Relaxed structures: amorphous SiO2/HfO2 with an oxide layer of 75% Be and 25% Tl

Each slab has the added oxide between SiO2 below and HfO2 above. Learned potentials melted, quenched and relaxed it. DFT then relaxed only its middle, for up to 12 steps.

A slab (Be6Hf24O103Si24Tl2), relaxed in r2SCAN:
159
Lattice="10.5 0 0 0 10.5 0 0 0 29" pbc="T T F"
O 4.485 0.013 5.224
O 4.401 7.62 5.287
O 4.502 2.638 5.771
Si 3.951 9.093 5.823
O 2.312 8.982 5.864
O 3.802 5.15 5.966
Si 5.057 1.201 6.221
O 6.688 1.162 6.386
O 2.048 3.235 6.599
Si 3.596 3.694 6.615
Si 4.222 6.594 6.568
O 0.42 6.954 7.001
Si 1.615 8.083 7.074
O 10.227 4.294 7.224
O 8.996 0.065 7.273
O 5.656 6.439 7.31
O 4.698 9.013 7.287
O 8.428 6.353 7.5
O 2.917 7.122 7.482
Si 7.608 0.792 7.702
O 4.47 0.941 7.739
Si 0.862 3.185 7.699
Si 9.959 5.845 7.74
O 0.477 1.61 7.882
O 0.916 9.347 7.875
Si 10.395 0.1 8.136
O 4.059 3.789 8.162
Si 6.963 6.134 8.202
Si 5.059 10.08 8.435
O 6.933 4.547 8.493
O 8.03 2.126 8.574
O 6.671 10.283 8.601
O 1.39 3.783 9.126
Si 7.214 3.268 9.4
O 10.259 5.811 9.354
O 6.8 7.09 9.467
Si 4.288 3.393 9.724
O 10.297 0.048 9.776
O 5.775 2.667 9.799
O 4.386 9.713 9.828
Si 0.749 4.83 10.201
O 8.662 8.712 10.309
O 4.456 4.858 10.467
O 3.363 2.431 10.565
O 7.99 3.705 10.734
O 1.967 5.676 10.823
Si 7.441 7.77 10.77
O 3.917 7.415 10.978
Si 9.844 9.557 10.974
Si 4.671 8.82 11.143
Si 3.524 5.878 11.276
O 10.454 4.046 11.414
O 6.257 8.688 11.415
O 0.509 8.593 11.614
O 8.001 6.704 11.79
Tl 1.739 1.617 11.969
Si 8.945 3.766 12.033
O 9.404 10.439 12.226
Tl 5.451 1.747 12.357
O 4.104 9.729 12.365
O 8.794 2.339 12.781
O 5.799 6.028 12.781
O 3.432 5.59 12.9
Si 0.855 7.968 13.068
O 8.497 4.824 13.159
Si 7.413 6.098 13.249
O 0.684 6.357 13.253
Si 8.807 0.844 13.421
O 2.421 8.16 13.44
Be 2.031 5.571 13.557
Si 3.512 9.283 13.826
O 7.408 0.165 13.866
O 4.665 3.712 14.038
Si 4.966 5.317 14.028
O 7.751 7.45 14.151
O 0.033 8.466 14.371
O 2.84 0.006 14.586
O 9.797 0.9 14.709
O 6.635 5.262 14.747
O 4.735 8.658 14.711
O 1.85 5.061 14.938
Hf 6.864 8.981 14.932
Be 4.998 2.837 15.218
O 4.332 6.076 15.399
O 4.934 1.368 15.524
Hf 0.199 6.291 15.472
Be 3.695 0.524 15.738
Be 9.685 1.984 15.993
Be 4.709 7.599 16.142
Hf 10.22 9.657 16.051
O 9.21 5.22 16.155
O 8.254 9.402 16.313
O 0.461 2.851 16.385
O 8.253 2.772 16.515
O 5.419 3.585 16.532
Hf 7.158 4.626 16.542
O 6.159 8.099 16.63
Hf 3.06 4.858 16.676
O 10.277 7.719 16.841
O 3.001 2.9 16.922
O 1.245 5.594 17.146
O 1.359 9.882 17.098
O 9.885 0.893 17.165
O 3.416 0.428 17.289
O 3.794 7.654 17.456
Hf 1.514 1.467 17.632
O 6.358 0.29 17.71
Hf 4.833 1.911 17.691
Hf 10.241 4.18 17.745
O 6.456 5.751 17.949
Hf 8.031 1.489 18.169
Hf 7.223 9.04 18.197
Be 10.453 7.29 18.338
Hf 2.635 8.955 18.551
O 3.619 5.078 18.691
O 9.949 5.862 18.841
O 6.394 2.503 18.917
O 9.182 2.923 19
O 1.213 3.431 18.98
Hf 4.976 6.626 19.095
O 8.612 10.269 19.1
O 0.794 8.275 19.212
O 1.021 0.854 19.482
O 3.816 2.389 19.477
O 6.109 8.291 19.61
O 8.746 7.779 19.845
O 3.417 10.195 19.799
O 3.354 7.562 20.126
Hf 2.729 4.124 20.366
Hf 10.485 2.399 20.514
Hf 9.946 9.375 20.656
Hf 5.389 2.262 20.815
Hf 10.085 5.992 20.833
O 5.928 6.089 20.794
O 6.144 0.331 20.902
O 1.599 5.701 21.047
Hf 2.503 0.61 21.282
O 9.693 4.035 21.328
O 9.651 0.867 21.424
Hf 7.365 7.653 21.363
O 1.751 2.538 21.454
O 7.173 2.742 21.619
O 4.385 4.162 21.556
O 1.217 9.665 21.585
O 0.131 7.576 21.833
Hf 2.222 7.734 21.837
O 8.307 9.332 21.98
O 4.219 1.353 22.105
O 8.429 6.075 22.069
Hf 7.941 0.991 22.54
O 3.339 9.466 22.537
Hf 5.259 9.918 22.519
Hf 5.026 5.875 22.579
O 5.824 7.946 22.689
Hf 8.065 4.118 22.754
O 3.272 6.607 23.081
O 6.411 4.877 23.553
O 6.499 0.299 23.709
O 8.663 2.462 23.659

A slab (Be6Hf24O103Si24Tl2), relaxed in r2SCAN:
159
Lattice="10.5 0 0 0 10.5 0 0 0 28" pbc="T T F"
O 0.985 2.749 5.27
O 1.237 5.369 5.396
O 4.037 5.784 5.467
O 2.121 0.061 5.644
O 10.129 0.573 5.644
O 2.299 7.861 5.621
O 9.185 4.072 5.852
Si 2.515 6.272 5.944
O 8.583 8.67 5.949
Si 1.067 1.28 5.979
O 7.373 2.01 6.032
Si 0.334 4.105 5.967
O 6.572 4.59 5.955
O 6.233 7.219 6.015
Si 5.492 5.781 6.281
Si 7.741 3.559 6.483
Si 1.964 9.177 6.519
O 6.373 9.893 6.488
Si 7.108 8.425 6.648
Si 9.562 9.841 6.557
Si 7.122 0.737 7.047
O 0.416 9.106 7.069
O 1.441 1.63 7.548
O 8.574 0.166 7.574
O 0.587 4.054 7.567
O 2.531 6.176 7.562
O 5.068 5.57 7.842
O 2.905 9.26 7.845
O 7.752 3.458 8.139
O 3.155 3.699 8.112
O 7.347 8.009 8.207
O 6.284 1.317 8.303
Si 1.657 3.068 8.284
Si 3.575 5.255 8.396
Si 6.858 2.562 9.169
Si 2.841 9.33 9.421
Si 8.178 8.129 9.566
O 9.732 8.647 9.586
O 1.145 2.809 9.81
O 5.721 3.269 9.978
O 1.805 8.179 9.974
O 4.348 9.136 9.964
O 7.98 1.918 10.149
O 3.629 5.57 10.062
O 2.324 0.205 10.156
O 8.227 6.62 10.156
O 10.133 4.752 10.507
O 7.383 9.186 10.465
Si 0.371 8.375 10.712
Si 0.322 3.412 11.066
Si 9.288 5.951 11.176
Be 5.529 3.421 11.478
Si 4.297 5.855 11.556
O 10.418 7.08 11.573
Si 4.539 8.948 11.562
Si 8.16 1.959 11.726
Si 2.017 10.444 11.739
O 4.782 7.385 11.754
O 0.585 9.637 11.765
O 9.689 2.55 11.906
O 5.704 5.045 11.853
Si 7.339 9.584 12.023
O 4.108 2.948 12.108
O 1.454 3.712 12.193
O 5.737 9.767 12.249
O 8.189 0.439 12.316
O 3.164 9.428 12.299
O 6.873 2.685 12.436
O 8.459 5.368 12.412
Be 6.958 5.626 12.635
O 2.024 1.254 12.662
Si 2.664 2.763 12.762
O 7.964 8.435 12.934
O 3.418 5.638 12.963
Be 6.011 2.244 13.706
Be 3.989 4.448 14.003
O 6.766 6.334 14.028
Be 7.313 7.795 14.152
O 5.949 0.876 14.325
O 2.838 3.257 14.331
Tl 9.899 10.091 14.293
Tl 10.108 4.826 14.443
O 5.332 3.443 14.459
Hf 3.054 7.011 14.857
O 4.245 8.5 14.896
O 1.244 7.901 15.033
O 4.152 5.322 15.332
O 7.256 8.724 15.402
Hf 6.291 4.981 15.488
Hf 5.434 9.982 15.504
O 8.008 3.81 15.635
Hf 3.837 2.933 16.218
O 4.209 0.929 16.524
O 1.972 2.105 16.844
O 2.476 6.683 16.826
O 7.05 1.672 16.943
O 6.571 6.496 16.873
Si 8.141 2.897 17.014
O 9.53 6.827 16.965
Hf 0.828 8.02 16.995
O 9.729 9.415 17.121
O 9.64 2.159 17.156
O 5.673 4.009 17.186
Hf 7.828 8.232 17.33
O 5.907 9.436 17.425
Be 0.7 2.706 17.666
O 1.952 9.505 17.745
O 3.324 3.927 17.851
O 0.65 4.263 18.103
Hf 2.684 0.734 18.192
O 8.127 4.148 18.173
Hf 9.525 0.454 18.507
Hf 6.301 0.567 18.502
Hf 6.183 5.426 18.52
Hf 2.579 5.546 18.479
Hf 9.654 5.527 18.527
O 7.92 9.658 18.778
O 0.844 6.832 18.931
O 4.468 1.339 19.049
O 0.852 1.488 18.963
O 4.437 6.363 18.974
O 7.867 6.747 19.011
O 8.003 1.617 19.136
O 9.675 0.309 20.647
O 2.665 0.306 20.653
O 6.174 0.31 20.651
O 2.663 5.558 20.655
O 6.172 5.563 20.651
O 9.669 5.562 20.657
O 6.17 2.834 20.843
O 9.669 2.837 20.845
O 2.678 8.083 20.85
O 6.177 8.086 20.841
O 9.68 8.084 20.85
O 2.668 2.83 20.853
Hf 0.916 1.716 21.136
Hf 4.42 1.719 21.138
Hf 7.922 1.718 21.132
Hf 0.926 6.967 21.143
Hf 4.426 6.97 21.137
Hf 7.926 6.969 21.137
Hf 2.668 4.302 22.238
Hf 6.171 4.303 22.232
Hf 9.669 4.302 22.238
Hf 2.678 9.552 22.238
Hf 6.179 9.552 22.233
Hf 9.68 9.555 22.234
O 0.921 0.341 22.608
O 4.423 0.343 22.606
O 7.931 0.343 22.602
O 0.92 5.591 22.615
O 4.419 5.593 22.604
O 7.918 5.595 22.61
O 0.915 3.15 22.665
O 4.422 3.154 22.663
O 7.918 3.153 22.661
O 0.931 8.399 22.67
O 4.433 8.402 22.665
O 7.926 8.402 22.663

A slab (Be6Hf24O103Si24Tl2), relaxed in r2SCAN:
159
Lattice="10.5 0 0 0 10.5 0 0 0 28" pbc="T T F"
O 5.09 1.649 5.284
O 2.459 2.173 5.299
O 3.092 10.142 5.266
O 7.808 2.2 5.549
O 2.63 7.328 5.573
Si 3.602 1.123 5.769
O 6.095 4.151 5.81
O 10.441 2.784 5.864
O 9.418 0.23 6.027
Si 6.279 2.517 6.001
O 2.141 4.635 5.957
O 0.182 6.115 6.019
Si 3.26 8.761 6.117
Si 1.507 3.139 6.196
Si 9.194 1.832 6.325
Si 1.749 6.162 6.349
O 4.846 8.746 6.34
O 8.343 5.433 6.456
O 9.32 8.074 6.584
Si 6.777 5.261 6.801
O 6.265 6.781 6.756
O 7.219 9.412 6.879
Si 9.443 6.507 6.955
Si 8.832 9.543 6.98
Si 6.088 8.315 7.246
O 3.617 1.126 7.4
O 6.202 2.205 7.599
O 2.619 8.9 7.594
O 1.699 2.822 7.791
O 8.988 1.961 7.95
O 1.749 6.509 7.957
O 6.53 4.688 8.301
Si 3.077 2.262 8.427
O 4.138 3.494 8.527
O 9.324 9.931 8.478
O 1.021 0.449 8.559
O 9.465 6.393 8.587
Si 5.746 3.326 8.678
Si 2.61 7.685 8.669
Si 9.942 0.88 8.81
O 5.972 8.357 8.879
O 3.969 6.852 8.983
O 1.268 8.07 9.578
Si 10.486 7.057 9.757
O 2.726 1.736 9.927
Si 4.934 7.756 9.956
Si 1.42 0.798 10.121
O 6.058 2.891 10.195
O 10.33 1.376 10.349
O 3.758 8.823 10.425
O 0.589 5.869 10.734
O 9.5 7.905 10.741
O 5.628 7.051 11.174
Tl 8.891 3.874 11.276
O 1.729 10.251 11.287
Si 5.505 3.365 11.675
Si 2.781 9.083 11.748
O 3.973 3.724 11.794
O 6.437 4.62 12.091
O 1.933 7.759 12.124
Si 1.19 6.33 12.215
O 7.867 6.377 12.194
Si 8.971 7.525 12.211
Si 6.176 6.236 12.514
O 6.004 2.162 12.656
Be 3.534 4.879 12.676
O 2.075 5.251 12.912
O 10.23 6.678 13.028
O 3.646 9.501 12.983
O 8.471 8.753 13.062
O 4.638 5.83 13.244
O 6.238 7.346 13.883
O 10.232 4.25 14.038
Be 9.532 5.588 14.066
Be 7.381 8.422 14.121
Si 5.811 1.787 14.197
Be 4.139 10.12 14.23
O 5.603 0.151 14.309
Tl 9.943 0.176 14.305
Be 4.867 6.703 14.5
O 4.524 2.431 14.917
O 7.221 1.803 15.059
O 8.468 5.874 15.058
O 1.407 2.515 15.155
O 7.66 9.383 15.297
Be 6.768 0.124 15.389
Si 0.321 3.674 15.396
O 3.292 10.419 15.475
O 4.061 6.602 15.794
Hf 3.03 1.952 16.162
O 9.605 3.304 16.467
O 1.098 4.678 16.483
O 1.235 0.453 16.897
Hf 8.041 5.913 16.907
O 9.333 7.645 16.908
O 6.523 0.39 16.967
O 9.048 0.516 16.955
O 6.879 4.091 16.997
Hf 2.805 5.738 17.029
O 6.748 7.475 16.993
O 1.726 7.6 16.995
Hf 7.862 2.213 17.122
O 3.735 3.752 17.199
Hf 2.556 9.476 17.152
Hf 8.078 9.191 17.312
O 3.637 1.006 17.86
O 4.285 9.022 18.114
Hf 0.111 3.949 18.417
Hf 5.403 4.139 18.392
O 9.437 5.629 18.375
Hf 0.181 7.497 18.408
Hf 5.312 0.336 18.523
Hf 10.497 0.632 18.455
O 4.179 5.901 18.502
Hf 5.469 7.438 18.503
O 9.181 2.377 18.718
O 6.333 2.247 18.779
O 9.514 9.279 18.767
O 1.298 2.339 18.882
O 1.454 5.709 18.873
O 6.67 5.737 18.947
O 1.502 9.306 18.932
O 6.708 9.21 18.964
O 0.252 0.517 20.564
O 5.501 0.512 20.576
O 0.247 4.013 20.565
O 5.497 4.007 20.578
O 0.249 7.515 20.566
O 5.498 7.503 20.578
O 2.781 0.512 20.76
O 8.03 0.51 20.77
O 2.777 4.016 20.762
O 8.024 4.007 20.778
O 2.779 7.514 20.762
O 8.027 7.509 20.773
Hf 1.663 2.263 21.044
Hf 1.662 5.764 21.046
Hf 1.664 9.264 21.046
Hf 6.913 2.257 21.065
Hf 6.913 5.758 21.064
Hf 6.916 9.259 21.06
Hf 4.247 0.51 22.157
Hf 9.505 0.511 22.155
Hf 4.246 4.011 22.158
Hf 9.504 4.008 22.157
Hf 4.246 7.511 22.158
Hf 9.503 7.51 22.156
O 0.3 2.263 22.522
O 5.543 2.257 22.537
O 0.299 5.761 22.523
O 5.543 5.756 22.537
O 0.298 9.266 22.521
O 5.542 9.26 22.527
O 3.1 2.263 22.573
O 8.357 2.257 22.59
O 3.1 5.765 22.578
O 8.358 5.761 22.586
O 3.099 9.262 22.581
O 8.357 9.262 22.586

A slab (Be6Hf24O103Si24Tl2), relaxed in r2SCAN:
159
Lattice="10.5 0 0 0 10.5 0 0 0 28" pbc="T T F"
O 4.387 8.602 5.262
O 2.157 7.042 5.402
O 7.006 9.18 5.427
O 1.742 9.541 5.48
O 4.971 0.527 5.672
O 9.665 8.575 5.689
Si 2.89 8.423 5.837
Si 5.517 9.542 5.979
O 5.868 2.868 6.116
O 2.182 4.626 6.141
O 10.315 5.756 6.082
O 10.125 0.453 6.209
O 7.888 6.806 6.185
O 8.047 4.34 6.286
Si 8.16 8.385 6.261
Si 0.329 9.527 6.299
O 3.144 2.26 6.425
Si 1.388 6 6.379
Si 4.702 1.822 6.583
O 0.4 2.81 6.6
Si 8.85 5.644 6.75
Si 1.938 3.24 6.904
Si 7.188 3.207 7.008
Si 9.874 1.693 7.181
O 8.286 2.009 7.164
O 3.113 8.473 7.454
O 5.635 9.435 7.592
O 0.643 9.047 7.837
O 1.496 6.551 7.91
O 8.072 8.752 7.855
O 4.987 1.571 8.176
O 8.966 5.626 8.374
Si 1.843 8.073 8.378
O 1.97 3.516 8.489
O 6.578 3.609 8.478
O 10.328 1.296 8.666
Si 6.776 9.222 8.719
Si 5.517 2.666 9.268
O 6.014 8.144 9.691
O 7.308 10.423 9.674
O 4.19 3.337 9.848
Si 2.591 3.243 9.938
Si 9.153 5.82 9.943
O 2.152 8.202 9.931
O 0.245 5.793 10.212
Si 0.245 1.459 10.25
O 1.825 1.879 10.393
O 8.576 7.243 10.453
O 6.235 2.073 10.587
O 8.494 4.636 10.831
Si 6.568 0.562 10.98
O 2.309 4.399 10.997
O 0.105 0.076 11.072
O 9.778 2.467 11.062
Si 5.534 8.538 11.189
O 5.239 10.149 11.214
Si 1.123 5.338 11.481
Si 2.539 7.958 11.477
O 4.145 7.838 11.631
Si 9.257 3.727 11.959
Si 8.361 7.68 12.002
O 1.782 6.675 12.084
O 6.85 8.297 12.123
O 1.878 9.162 12.344
O 7.407 0.517 12.351
O 9.624 8.64 12.414
Si 0.335 9.714 12.402
O 0.137 4.511 12.471
O 8.414 6.44 12.99
O 8.352 3.444 13.25
Si 7.019 0.233 13.915
O 0.374 10.357 13.93
Be 7.066 3.052 14.058
O 2.868 5.179 14.056
O 5.742 9.825 14.346
O 1.514 2.426 14.363
O 6.289 4.38 14.39
O 5.14 6.994 14.399
O 6.709 1.657 14.61
O 8.274 9.954 14.59
Hf 7.998 5.642 14.723
Be 5.214 8.43 14.816
O 10 5.226 15.028
Be 9.739 10.053 14.963
Hf 1.513 4.174 15.068
Hf 4.6 5.266 15.054
Tl 1.151 7.502 15.059
Hf 1.899 0.71 15.326
O 3.777 1.14 15.493
O 7.774 7.366 15.724
Be 8.255 8.913 15.956
Be 9.605 4.377 16.261
O 4.764 8.667 16.292
O 9.808 9.276 16.286
Hf 5.292 0.349 16.442
O 3.183 4.194 16.373
O 8.096 4.348 16.432
O 2.022 9.433 16.495
O 0.614 1.192 16.71
O 0.371 3.806 16.824
O 5.468 5.691 16.954
O 7.139 9.474 16.992
Hf 6.427 7.464 17.429
O 6.492 1.418 17.636
O 3.028 6.593 17.869
Hf 3.403 8.551 17.854
O 4.072 0.097 18.047
Hf 0.315 9.978 18.093
Hf 7.229 4.438 18.306
Hf 3.595 4.753 18.283
Hf 0.351 2.519 18.358
O 7.685 6.33 18.377
O 9.396 1.035 18.476
Tl 10.447 6.406 18.464
Hf 7.679 0.149 18.593
O 1.692 1.007 18.93
O 8.953 3.586 18.925
O 1.966 3.715 18.934
O 5.345 3.843 18.895
O 5.312 8.327 18.868
O 9.024 9.039 18.905
O 1.73 8.787 18.97
Be 3.144 0.56 19.187
O 0.122 4.937 20.564
O 3.622 4.938 20.566
O 7.124 4.934 20.565
O 0.13 10.188 20.56
O 3.629 10.183 20.561
O 7.124 10.187 20.563
O 0.123 2.412 20.758
O 3.625 2.41 20.751
O 7.121 2.409 20.756
O 0.119 7.66 20.759
O 3.623 7.658 20.762
O 7.127 7.656 20.753
Hf 1.874 3.527 21.044
Hf 5.372 3.529 21.046
Hf 8.871 3.527 21.046
Hf 1.872 8.774 21.044
Hf 5.376 8.775 21.045
Hf 8.873 8.777 21.044
Hf 0.125 0.939 22.144
Hf 3.626 0.939 22.142
Hf 7.122 0.941 22.147
Hf 0.118 6.189 22.149
Hf 7.123 6.19 22.148
Hf 3.62 6.188 22.151
O 1.871 4.893 22.52
O 5.37 4.897 22.521
O 8.871 4.897 22.52
O 1.877 10.143 22.515
O 5.377 10.146 22.517
O 8.877 10.15 22.512
O 1.877 2.085 22.568
O 5.371 2.09 22.574
O 8.871 2.09 22.573
O 1.867 7.335 22.574
O 5.376 7.338 22.572
O 8.869 7.341 22.579

A slab (Be6Hf24O103Si24Tl2), relaxed in r2SCAN:
159
Lattice="10.5 0 0 0 10.5 0 0 0 28" pbc="T T F"
O 2.104 0.169 5.438
O 1.002 2.716 5.375
O 2.278 7.878 5.397
O 9.487 4.816 5.492
O 1.642 5.239 5.504
O 3.65 2.209 5.64
O 10.461 9.365 5.699
Si 0.465 4.179 5.917
Si 2.14 1.703 5.99
Si 1.547 9.244 5.979
O 7.857 9.764 6.046
O 6.905 5.936 6.14
O 4.192 6.049 6.082
Si 2.596 6.413 6.102
O 9.032 7.354 6.083
O 5.622 3.816 6.239
O 6.033 1.217 6.412
Si 8.516 5.862 6.353
Si 9.152 8.893 6.511
Si 4.952 2.414 6.588
Si 5.515 5.344 6.755
Si 6.982 0.121 7.114
O 0.287 3.91 7.507
O 2.01 1.713 7.626
O 1.738 9.137 7.582
O 2.138 6.531 7.657
O 8.753 5.523 7.917
O 6.092 9.52 7.944
O 8.085 0.843 8.097
O 4.447 2.524 8.138
O 9.304 9.105 8.146
O 5.449 5.414 8.391
O 3.814 0.083 8.506
Si 2.284 7.912 8.479
Si 9.769 4.477 8.607
Si 3.244 1.565 8.668
O 3.886 8.082 8.728
Si 4.805 9.402 8.915
Si 8.933 10.367 9.121
O 8.852 3.331 9.323
O 0.184 5.204 9.687
O 1.422 7.822 9.826
Si 5.32 5.102 9.976
O 10.226 0.261 10.074
O 2.836 1.983 10.185
O 3.965 4.27 10.223
O 7.755 10.272 10.242
O 6.73 4.415 10.526
O 5.226 9.381 10.457
Si 8.102 3.549 10.747
O 5.077 6.435 10.884
Si 3.056 3.295 11.164
Si 0.277 4.91 11.266
Si 1.299 7.67 11.424
O 7.656 2.16 11.454
O 1.598 4.005 11.514
Si 7.762 0.56 11.643
O 7.438 8.045 11.594
Si 0.018 0.048 11.71
O 9.297 4.26 11.66
Si 6.107 8.863 11.71
O 0.375 6.41 11.897
O 2.778 7.387 11.992
O 0.709 9.086 11.963
Si 4.268 6.821 12.266
O 9.064 0.108 12.448
O 0.837 1.229 12.433
O 6.427 10.44 12.404
O 3.879 3.063 12.523
O 5.086 8.157 12.789
Tl 7.543 6.164 12.854
O 4.299 5.635 13.318
Be 4.273 4.137 13.583
Be 6.089 0.121 13.948
Si 0.959 1.6 14.075
O 2.509 1.677 14.38
Be 3.963 1.975 14.384
Tl 2.518 9.21 14.441
O 0.164 2.958 14.534
O 4.916 0.752 14.652
O 0.393 0.282 14.877
O 4.596 3.412 14.933
O 1.002 6.946 14.914
O 6.974 10.006 14.958
O 8.201 7.302 15.127
Be 7.732 8.797 15.55
Be 7.727 5.91 15.637
Be 2.015 6.082 15.655
O 8.996 5.209 16.206
Hf 10.056 7.282 16.2
Hf 10.354 3.504 16.441
O 3.398 6.3 16.377
O 9.076 9.16 16.42
Hf 5.619 0.061 16.54
O 6.456 5.492 16.548
O 9.251 1.75 16.602
O 6.686 1.887 16.646
O 1.211 5.1 16.615
Hf 5.323 3.347 16.826
O 6.61 8.599 16.811
Hf 0.086 0.187 16.886
O 1.238 1.982 16.881
O 1.031 8.791 16.858
O 4.125 9.096 17.07
O 4.258 1.525 17.246
Hf 5.108 7.191 17.241
O 3.818 3.877 18.022
O 9.063 7.07 18.082
Hf 8.027 1.84 18.204
Hf 7.934 5.301 18.231
Hf 2.482 5.423 18.239
Hf 2.604 2.084 18.276
O 9.121 3.65 18.266
Hf 2.473 8.686 18.262
Hf 8.03 8.884 18.297
O 9.22 0.078 18.535
O 1.689 0.12 18.616
O 6.611 0.068 18.558
O 6.572 3.637 18.614
O 1.312 7.06 18.749
O 3.858 7.06 18.73
O 1.409 3.686 18.808
O 6.564 7.006 18.756
O 2.525 1.857 20.372
O 7.771 1.853 20.36
O 2.528 5.355 20.379
O 7.774 5.36 20.363
O 2.525 8.85 20.372
O 7.773 8.852 20.367
O 5.245 1.845 20.561
O 0 1.855 20.562
O 5.25 5.348 20.569
O 0.001 5.352 20.566
O 5.248 8.846 20.567
O -0.001 8.853 20.56
Hf 6.362 0.098 20.85
Hf 6.361 3.597 20.844
Hf 1.116 0.103 20.852
Hf 1.118 3.604 20.861
Hf 1.119 7.103 20.857
Hf 6.367 7.098 20.855
Hf 9.028 1.852 21.946
Hf 9.028 5.352 21.949
Hf 9.031 8.852 21.949
Hf 3.78 1.845 21.957
Hf 3.784 5.346 21.962
Hf 3.78 8.844 21.958
O 2.489 0.102 22.324
O 7.736 0.108 22.318
O 2.489 3.597 22.336
O 7.736 3.605 22.312
O 2.488 7.104 22.334
O 7.738 7.104 22.328
O 4.931 0.095 22.382
O 10.178 0.102 22.375
O 4.932 3.592 22.38
O 10.176 3.601 22.382
O 4.932 7.094 22.385
O 10.178 7.104 22.376

A slab (Be6Hf24O103Si24Tl2), relaxed in r2SCAN:
159
Lattice="10.5 0 0 0 10.5 0 0 0 28" pbc="T T F"
O 3.56 4.599 5.199
O 1.228 3.155 5.402
O 5.62 2.829 5.525
O 6.222 5.467 5.453
O 1.014 5.761 5.552
O 0.452 0.403 5.796
Si 5.069 4.354 5.846
O 6.392 0.08 5.91
Si 2.032 4.522 5.851
O 8.871 6.285 5.867
O 6.923 8.059 5.974
O 0.21 8.219 6.057
Si 7.275 6.494 6.208
Si 0.953 1.858 6.363
Si 10.4 6.647 6.353
Si 6.131 1.59 6.477
Si 10.399 9.663 6.729
Si 7.186 9.444 6.789
O 8.786 9.761 6.9
O 2.431 1.623 6.972
O 7.603 1.926 7.036
O 10.278 2.245 7.417
O 4.848 4.446 7.452
O 2.263 4.556 7.463
O 5.017 1.381 7.631
O 8.531 4.134 7.792
O 7.056 6.276 7.8
Si 8.781 2.547 7.924
O 0.083 6.417 7.963
Si 3.51 1.493 8.165
O 0.661 9.747 8.175
O 6.623 9.384 8.324
Si 3.548 4.322 8.422
Si 7.683 5.137 8.731
O 3.064 0.186 8.974
O 3.448 2.837 9.069
Si 1.563 10.23 9.424
O 8.645 2.131 9.455
Si 10.459 6.167 9.507
O 3.598 5.457 9.567
O 6.691 4.414 9.712
O 8.79 5.801 9.817
O 0.792 1.014 10.021
Si 6.629 9.362 9.955
O 0.757 4.993 10.198
O 10.206 7.57 10.257
O 7.486 8.018 10.284
O 7.411 0.135 10.576
O 1.724 9.127 10.591
O 5.193 9.185 10.666
Si 8.114 1.562 10.877
Si 8.705 7.215 10.86
Si 3.944 5.448 11.182
Si 6.516 4.135 11.354
O 4.891 4.157 11.38
O 7.047 2.588 11.519
Si 0.542 1.45 11.565
O 1.229 2.889 11.74
O 4.561 6.855 11.659
O 9.438 1.397 11.811
Si 1.139 4.506 11.756
O 2.592 5.153 12.005
Si 4.803 8.419 12.101
O 7.255 5.268 12.184
Si 1.776 9.324 12.217
O 8.929 7.214 12.389
O 1.397 0.401 12.481
Tl 4.078 1.487 12.609
O 3.312 8.981 12.614
O 0.107 4.989 12.823
O 0.635 8.512 13.037
O 5.949 8.681 13.157
Si 9.753 7.873 13.611
Be 6.769 5.376 13.74
O 5.573 4.411 13.884
Be 0.127 5.267 14.304
Be 6.926 9.178 14.302
O 8.529 8.601 14.384
O 10.045 6.689 14.692
O 7.525 2.391 14.765
O 4.011 1.738 14.973
O 7.33 6.151 14.959
Hf 5.719 2.961 15.153
O 10.355 1.868 15.335
Be 8.405 7.186 15.293
O 6.613 10.126 15.41
Be 8.843 2.188 15.47
O 0.668 4.524 15.517
Tl 3.681 6.121 15.597
Be 0.831 2.982 15.714
O 5.679 4.348 16.626
O 1.821 2.381 16.801
O 1.49 7.188 16.813
O 8.721 7.247 16.844
Hf 3.533 0.958 16.864
O 5.484 7.154 16.871
O 8.95 10.002 16.944
O 5.464 1.887 17.015
O 8.607 1.942 17.021
O 8.738 4.677 16.959
Hf 7.05 0.456 17.109
Hf 10.433 5.923 17.063
O 1.896 10.171 17.096
Hf 7.005 5.844 17.165
Hf 0.054 0.679 17.302
O 4.616 9.926 17.458
Hf 1.68 8.407 18.348
O 3.601 4.433 18.422
O 0.297 4.478 18.406
Hf 5.313 8.339 18.421
Hf 5.346 3.328 18.486
Hf 8.713 3.322 18.496
Hf 8.807 8.579 18.463
Hf 1.978 3.396 18.571
O 7.02 9.605 18.567
O 3.5 1.837 18.812
O 6.991 4.487 18.784
O 0.064 9.663 18.751
O 0.012 1.932 18.887
O 7.11 7.116 18.91
O 10.46 7.125 18.867
O 3.475 7.585 18.916
O 7.064 1.942 18.975
O 1.78 3.074 20.582
O 5.283 3.078 20.579
O 8.774 3.081 20.583
O 1.796 8.324 20.575
O 5.29 8.327 20.575
O 8.782 8.328 20.581
O 1.785 0.548 20.771
O 5.289 0.552 20.77
O 8.787 0.551 20.773
O 1.788 5.796 20.774
O 5.289 5.799 20.777
O 8.788 5.802 20.785
Hf 0.036 1.664 21.064
Hf 3.537 1.666 21.059
Hf 7.037 1.67 21.062
Hf 0.041 6.912 21.064
Hf 3.54 6.915 21.061
Hf 7.037 6.918 21.067
Hf 1.786 4.328 22.167
Hf 5.285 4.328 22.167
Hf 8.784 4.329 22.172
Hf 1.791 9.577 22.16
Hf 5.289 9.58 22.159
Hf 8.788 9.581 22.165
O 0.03 3.032 22.537
O 3.535 3.034 22.534
O 7.029 3.036 22.54
O 0.045 8.283 22.531
O 3.544 8.285 22.533
O 7.034 8.287 22.539
O 0.038 0.223 22.59
O 3.538 0.227 22.585
O 7.04 0.23 22.587
O 0.04 5.474 22.597
O 3.534 5.478 22.593
O 7.035 5.479 22.597
